Relaxed surfaces of RuB2 (P63/mmc)

Miller indices refer to the conventional cell with roughly a = 2.9 Å, c = 7.3 Å. A slab's termination, or an adsorbate's site, needn't be the most stable one. Unless it was free, the lattice is the bulk crystal's, which may come from another functional.

A (10-11) slab (16 B and 8 Ru atoms), relaxed in r2SCAN with the first 12 atoms held:
24
Lattice="2.9129 0 0 1.4565 7.6669 0 0 0 23.5518" pbc="T T F"
B 1.456 6.082 6.07
Ru 2.913 4.618 6.41
Ru 2.913 0.564 6.805
B 2.913 6.682 6.804
B 2.913 2.66 7.322
B 1.456 1.712 7.895
B 2.913 5.378 8.317
Ru 1.456 3.744 8.666
Ru 2.913 7.439 9.063
B 1.456 5.814 9.388
B 1.456 1.842 9.785
B 2.913 0.844 10.327
B 1.456 4.536 10.719
Ru 2.913 2.929 11.022
Ru 1.456 6.618 11.412
B 2.913 4.98 11.778
B 2.913 1.032 12.135
B 1.456 0.048 12.716
Ru 1.456 2.103 13.327
B 2.913 3.669 13.293
Ru 2.913 5.776 13.738
B 1.456 4.249 14.018
B 1.456 0.234 14.581
B 1.456 7.324 14.746

A (10-11) slab (16 B and 8 Ru atoms), relaxed in r2SCAN with the first 12 atoms held:
24
Lattice="2.9129 0 0 1.4565 7.6669 0 0 0 23.5518" pbc="T T F"
B 1.456 7.305 6.282
B 1.456 0.216 6.446
B 1.456 4.234 7.021
Ru 2.913 5.761 7.296
Ru 1.456 2.094 7.703
B 2.913 3.661 7.756
B 1.456 0.037 8.306
B 2.913 1.012 8.885
B 2.913 4.984 9.282
Ru 1.456 6.609 9.606
Ru 2.913 2.914 10.003
B 1.456 4.539 10.327
B 2.913 0.842 10.716
B 1.456 1.824 11.266
B 1.456 5.814 11.665
Ru 2.913 7.418 11.957
Ru 1.456 3.719 12.317
B 2.913 5.353 12.701
B 1.456 1.693 13.128
B 2.913 2.64 13.683
Ru 2.913 0.544 14.219
B 2.913 6.665 14.246
Ru 2.913 4.591 14.597
B 1.456 6.051 14.951

A (10-11) slab with S added as an adsorbate (48 B, 24 Ru and 1 S atoms), relaxed in r2SCAN with the first 36 atoms held:
73
Lattice="-8.7388 0 0 -4.3694 -7.6669 0 0 0 23.5518" pbc="T T F"
B -8.739 -0.362 6.282
B -5.826 -0.362 6.282
B -2.913 -0.362 6.282
B -11.652 -7.45 6.446
B -8.739 -7.45 6.446
B -5.826 -7.45 6.446
B -8.739 -3.432 7.021
B -5.826 -3.432 7.021
B -2.913 -3.432 7.021
Ru -7.282 -1.906 7.296
Ru -4.369 -1.906 7.296
Ru -1.456 -1.906 7.296
Ru -11.652 -5.573 7.703
Ru -8.739 -5.573 7.703
Ru -5.826 -5.573 7.703
B -10.195 -4.006 7.756
B -7.282 -4.006 7.756
B -4.369 -4.006 7.756
B -11.652 -7.63 8.306
B -8.739 -7.63 8.306
B -5.826 -7.63 8.306
B -10.195 -6.655 8.885
B -7.282 -6.655 8.885
B -4.369 -6.655 8.885
B -10.195 -2.683 9.282
B -7.282 -2.683 9.282
B -4.369 -2.683 9.282
Ru -8.739 -1.058 9.606
Ru -5.826 -1.058 9.606
Ru -2.913 -1.058 9.606
Ru -10.195 -4.753 10.003
Ru -7.282 -4.753 10.003
Ru -4.369 -4.753 10.003
B -8.739 -3.128 10.327
B -5.826 -3.128 10.327
B -2.913 -3.128 10.327
B -10.195 -6.826 10.716
B -7.283 -6.824 10.714
B -4.369 -6.824 10.714
B -11.653 -5.842 11.268
B -8.738 -5.842 11.268
B -5.826 -5.839 11.27
B -5.826 -1.852 11.663
B -8.74 -1.844 11.657
B -2.912 -1.844 11.657
Ru -7.281 -0.25 11.968
Ru -4.371 -0.25 11.968
Ru -1.457 -0.243 11.96
Ru -8.732 -3.933 12.324
Ru -5.826 -3.941 12.327
Ru -2.92 -3.933 12.324
B -7.276 -2.309 12.705
B -4.376 -2.309 12.705
B -1.457 -2.308 12.691
B -11.652 -5.962 13.132
B -8.739 -5.962 13.132
B -5.826 -5.971 13.136
B -10.195 -5.027 13.692
B -7.297 -5.023 13.682
B -4.355 -5.023 13.682
B -7.282 -1.023 14.146
B -4.37 -1.023 14.146
Ru -10.195 -7.111 14.215
Ru -7.286 -7.127 14.224
Ru -4.366 -7.127 14.224
B -1.457 -0.999 14.211
Ru -10.196 -3.077 14.58
Ru -7.31 -3.116 14.637
Ru -4.342 -3.116 14.637
B -8.743 -1.613 14.933
B -2.909 -1.613 14.933
B -5.826 -1.466 15.086
S -5.826 -2.639 16.445

A (10-11) slab with S added as an adsorbate (48 B, 24 Ru and 1 S atoms), relaxed in r2SCAN with the first 36 atoms held:
73
Lattice="-8.7388 0 0 -4.3694 -7.6669 0 0 0 23.5518" pbc="T T F"
B -8.739 -1.585 6.07
B -5.826 -1.585 6.07
B -2.913 -1.585 6.07
Ru -10.195 -3.049 6.41
Ru -7.282 -3.049 6.41
Ru -4.369 -3.049 6.41
Ru -10.195 -7.103 6.805
Ru -7.282 -7.103 6.805
Ru -4.369 -7.103 6.805
B -7.282 -0.985 6.804
B -4.369 -0.985 6.804
B -1.456 -0.985 6.804
B -10.195 -5.007 7.322
B -7.282 -5.007 7.322
B -4.369 -5.007 7.322
B -11.652 -5.955 7.895
B -8.739 -5.955 7.895
B -5.826 -5.955 7.895
B -7.282 -2.289 8.317
B -4.369 -2.289 8.317
B -1.456 -2.289 8.317
Ru -8.739 -3.923 8.666
Ru -5.826 -3.923 8.666
Ru -2.913 -3.923 8.666
Ru -7.282 -0.228 9.063
Ru -4.369 -0.228 9.063
Ru -1.456 -0.228 9.063
B -8.739 -1.853 9.388
B -5.826 -1.853 9.388
B -2.913 -1.853 9.388
B -11.652 -5.825 9.785
B -8.739 -5.825 9.785
B -5.826 -5.825 9.785
B -10.195 -6.823 10.327
B -7.282 -6.823 10.327
B -4.369 -6.823 10.327
B -8.737 -3.135 10.708
B -5.828 -3.135 10.708
B -2.913 -3.133 10.712
Ru -10.199 -4.738 11.026
Ru -7.282 -4.743 11.028
Ru -4.366 -4.738 11.026
Ru -8.745 -1.054 11.422
Ru -5.82 -1.054 11.422
Ru -2.913 -1.056 11.408
B -10.193 -2.685 11.774
B -7.282 -2.673 11.77
B -4.372 -2.685 11.774
B -10.202 -6.651 12.141
B -4.363 -6.651 12.141
B -7.282 -6.656 12.151
B -8.739 -7.642 12.72
B -5.826 -7.642 12.72
B -11.652 -7.638 12.774
B -10.189 -3.985 13.198
B -7.282 -4.011 13.205
B -4.376 -3.985 13.198
Ru -11.652 -5.558 13.327
Ru -8.72 -5.581 13.35
Ru -5.845 -5.581 13.35
Ru -7.282 -1.945 13.729
Ru -4.372 -1.883 13.753
Ru -1.454 -1.883 13.753
B -8.723 -3.419 13.977
B -5.841 -3.419 13.977
B -2.913 -3.5 14.109
B -11.652 -7.393 14.638
B -8.558 -7.404 14.554
B -6.006 -7.404 14.554
B -10.108 -7.057 14.808
B -4.457 -7.057 14.808
B -2.913 -0.764 14.959
S -2.913 -2.49 15.759
